Relaxed crystal structures

Sr2LaGa11O20 (Cm), relaxed in r2SCAN+rVV10:
{"group": "Cm", "cell": {"a": 15.187, "b": 11.624, "c": 5.075, "beta": 107.88}, "sites": [["Sr", "2a", -0.0041, 0, 0.0231], ["Sr", "2a", 0.2742, 0, 0.2963], ["La", "2a", 0.5627, 0, 0.5716], ["Ga", "2a", 0.7783, 0, 0.2925], ["Ga", "4b", 0.1392, 0.1352, 0.6466], ["Ga", "4b", 0.1418, 0.2826, 0.1308], ["Ga", "4b", 0.2801, 0.3676, 0.7909], ["Ga", "4b", 0.4208, 0.2861, 0.4499], ["Ga", "4b", 0.4229, 0.1374, 0.9303], ["O", "2a", 0.1953, 0, 0.7883], ["O", "2a", 0.3815, 0, 0.7677], ["O", "2a", 0.7083, 0, 0.9063], ["O", "2a", 0.8438, 0, 0.6769], ["O", "4b", 0.0209, 0.1342, 0.6571], ["O", "4b", 0.042, 0.3637, 0.9133], ["O", "4b", 0.1348, 0.139, 0.2794], ["O", "4b", 0.1944, 0.3838, 0.4109], ["O", "4b", 0.2059, 0.2471, 0.8848], ["O", "4b", 0.3565, 0.3825, 0.1753], ["O", "4b", 0.3559, 0.2485, 0.6945], ["O", "4b", 0.4323, 0.141, 0.3006]]}

Sr3Ga2O6 (I4/mmm), relaxed in r2SCAN+rVV10:
{"group": "I4/mmm", "cell": {"a": 3.839, "c": 20.085}, "sites": [["Sr", "2a", 0, 0, 0], ["Sr", "4e", 0, 0, 0.1817], ["Ga", "4e", 0, 0, 0.3964], ["O", "4e", 0, 0, 0.3036], ["O", "8g", 0, 0.5, 0.0844]]}

Sr3Ga2O6 (P21), relaxed in r2SCAN+rVV10:
{"group": "P2_1", "cell": {"a": 10.814, "b": 5.016, "c": 6.502, "beta": 97.33}, "sites": [["Sr", "2a", 0.2474, 0.4537, 0.3969], ["Sr", "2a", 0.8899, 0.4471, 0.3561], ["Sr", "2a", 0.6123, 0.415, 0.9218], ["Ga", "2a", 0.0309, -0.0173, 0.152], ["Ga", "2a", 0.4653, -0.0571, 0.635], ["O", "2a", 0.0345, 0.3536, 0.1049], ["O", "2a", 0.1925, 0.918, 0.2675], ["O", "2a", 0.9297, 0.9372, 0.3626], ["O", "2a", 0.4645, 0.3122, 0.5896], ["O", "2a", 0.5886, 0.9111, 0.8592], ["O", "2a", 0.3191, 0.8289, 0.7047]]}

K2Ga4O7 (P-31m), relaxed in r2SCAN+rVV10:
{"group": "P-31m", "cell": {"a": 5.106, "c": 6.778}, "sites": [["K", "2c", "1/3", "2/3", 0], ["Ga", "2d", "1/3", "2/3", 0.5], ["Ga", "2e", 0, 0, 0.271], ["O", "1a", 0, 0, 0], ["O", "6k", 0.3527, 0, 0.3364]]}

K2Ga4O7 (P21/c), relaxed in r2SCAN+rVV10:
{"group": "P2_1/c", "cell": {"a": 5.386, "b": 4.991, "c": 13.489, "beta": 101.62}, "sites": [["K", "4e", 0.7499, 0.5026, 0.0675], ["Ga", "4e", 0.2348, 0.0456, 0.115], ["Ga", "4e", 0.7924, 0.0311, 0.2448], ["O", "2a", 0, 0, 0], ["O", "4e", 0.8895, 0.3929, 0.2744], ["O", "4e", 0.2454, 0.4127, 0.1328], ["O", "4e", 0.5679, 0.9558, 0.1297]]}

CaGa4O7 (C2/c), relaxed in r2SCAN+rVV10:
{"group": "C2/c", "cell": {"a": 13.06, "b": 9.095, "c": 5.602, "beta": 104.75}, "sites": [["Ca", "4e", 0, 0.2067, 0.25], ["Ga", "8f", 0.1211, 0.4367, 0.7443], ["Ga", "8f", 0.1599, 0.0856, 0.8129], ["O", "4e", 0, 0.4635, 0.25], ["O", "8f", 0.1138, 0.2502, 0.6336], ["O", "8f", 0.1139, 0.0662, 0.0935], ["O", "8f", 0.1927, 0.4367, 0.0805]]}
